Relaxed structures from a DFT study of CH2C(O)CHC(CH2)O adsorbed on Ru(0001)

They can include metastable forms and reference structures, such as a clean host or a free molecule. Learned potentials proposed many of the starting structures, and made any amorphous part.

A slab (C5H5O2Ru64), relaxed in rev-vdW-DF2 with the first 32 atoms held:
76
Lattice="10.8425 0 0 -5.4212 9.3898 0 0 0 22.5" pbc="T T F"
Ru 0 1.565 6
Ru 2.711 1.565 6
Ru 5.421 1.565 6
Ru 8.132 1.565 6
Ru -1.355 3.912 6
Ru 1.355 3.912 6
Ru 4.066 3.912 6
Ru 6.777 3.912 6
Ru -2.711 6.26 6
Ru 0 6.26 6
Ru 2.711 6.26 6
Ru 5.421 6.26 6
Ru -4.066 8.607 6
Ru -1.355 8.607 6
Ru 1.355 8.607 6
Ru 4.066 8.607 6
Ru 1.355 0.783 8.138
Ru 4.066 0.783 8.138
Ru 6.777 0.783 8.138
Ru 9.487 0.783 8.138
Ru 0 3.13 8.138
Ru 2.711 3.13 8.138
Ru 5.421 3.13 8.138
Ru 8.132 3.13 8.138
Ru -1.355 5.477 8.138
Ru 1.355 5.477 8.138
Ru 4.066 5.477 8.138
Ru 6.777 5.477 8.138
Ru -2.711 7.825 8.138
Ru 0 7.825 8.138
Ru 2.711 7.825 8.138
Ru 5.421 7.825 8.138
Ru -1.341 3.916 10.25
Ru -0.001 1.558 10.263
Ru 2.713 1.561 10.265
Ru 5.429 1.556 10.273
Ru 8.143 1.553 10.264
Ru 1.362 3.91 10.264
Ru 4.072 3.906 10.27
Ru 6.776 3.913 10.254
Ru -2.707 6.256 10.265
Ru 0.01 6.259 10.27
Ru 2.716 6.255 10.284
Ru 5.432 6.257 10.274
Ru -4.057 8.601 10.275
Ru -1.349 8.599 10.269
Ru 1.358 8.605 10.275
Ru 4.071 8.606 10.279
Ru 1.382 0.758 12.318
Ru 4.06 0.776 12.335
Ru 6.745 0.767 12.323
Ru 0.048 3.121 12.348
Ru 2.74 3.137 12.322
Ru 5.388 3.101 12.316
Ru 8.114 3.124 12.317
Ru 1.392 5.489 12.327
Ru 4.052 5.472 12.324
Ru 0.016 7.847 12.328
Ru 2.706 7.798 12.326
Ru 5.427 7.824 12.323
Ru -2.707 7.853 12.326
Ru 9.486 0.774 12.378
Ru -1.341 5.499 12.351
Ru 6.753 5.471 12.376
O 9.403 1.079 14.413
C -1.301 2.399 14.44
O -1.531 5.38 14.387
C 0.029 2.954 14.521
C 8.298 3.179 14.465
C -2.623 4.642 14.458
C 6.935 5.311 14.554
H 0.774 2.231 14.869
H 7.446 2.649 14.903
H 0.117 3.954 14.95
H 6.116 4.71 14.965
H 6.993 6.32 14.977

A slab (C5H5O2Ru64), relaxed in rev-vdW-DF2 with the first 32 atoms held:
76
Lattice="10.8425 0 0 -5.4212 9.3898 0 0 0 22.5" pbc="T T F"
Ru 0 1.565 6
Ru 2.711 1.565 6
Ru 5.421 1.565 6
Ru 8.132 1.565 6
Ru -1.355 3.912 6
Ru 1.355 3.912 6
Ru 4.066 3.912 6
Ru 6.777 3.912 6
Ru -2.711 6.26 6
Ru 0 6.26 6
Ru 2.711 6.26 6
Ru 5.421 6.26 6
Ru -4.066 8.607 6
Ru -1.355 8.607 6
Ru 1.355 8.607 6
Ru 4.066 8.607 6
Ru 1.355 0.783 8.138
Ru 4.066 0.783 8.138
Ru 6.777 0.783 8.138
Ru 9.487 0.783 8.138
Ru 0 3.13 8.138
Ru 2.711 3.13 8.138
Ru 5.421 3.13 8.138
Ru 8.132 3.13 8.138
Ru -1.355 5.477 8.138
Ru 1.355 5.477 8.138
Ru 4.066 5.477 8.138
Ru 6.777 5.477 8.138
Ru -2.711 7.825 8.138
Ru 0 7.825 8.138
Ru 2.711 7.825 8.138
Ru 5.421 7.825 8.138
Ru 0.006 1.544 10.255
Ru 2.722 1.564 10.265
Ru 5.427 1.562 10.259
Ru 8.143 1.563 10.268
Ru -1.357 3.928 10.26
Ru 1.372 3.92 10.255
Ru 4.069 3.92 10.272
Ru 6.782 3.903 10.271
Ru -2.709 6.26 10.274
Ru 0.005 6.258 10.265
Ru 2.706 6.253 10.269
Ru 5.428 6.258 10.277
Ru -4.057 8.606 10.295
Ru -1.359 8.605 10.261
Ru 1.363 8.601 10.267
Ru 4.069 8.599 10.291
Ru 9.478 0.749 12.327
Ru 4.107 0.755 12.309
Ru 6.784 0.81 12.323
Ru -0.071 3.058 12.321
Ru 2.724 3.065 12.339
Ru 5.425 3.126 12.323
Ru 8.097 3.128 12.316
Ru 4.109 5.489 12.325
Ru 6.754 5.468 12.324
Ru -2.723 7.826 12.326
Ru 2.728 7.832 12.338
Ru 5.426 7.802 12.332
Ru 1.411 0.804 12.368
Ru -1.38 5.474 12.36
Ru 0.032 7.879 12.356
Ru 1.365 5.472 12.49
O 1.891 2.222 14.161
C 0.908 6.925 14.258
C 0.846 3.079 14.354
O -0.998 5.459 14.39
C 0.318 5.597 14.446
H 0.145 7.743 14.425
C -0.478 2.566 14.472
C 1.238 4.489 14.513
H -0.558 1.494 14.698
H 1.841 7.165 14.786
H -1.239 3.213 14.911
H 2.217 4.651 14.976
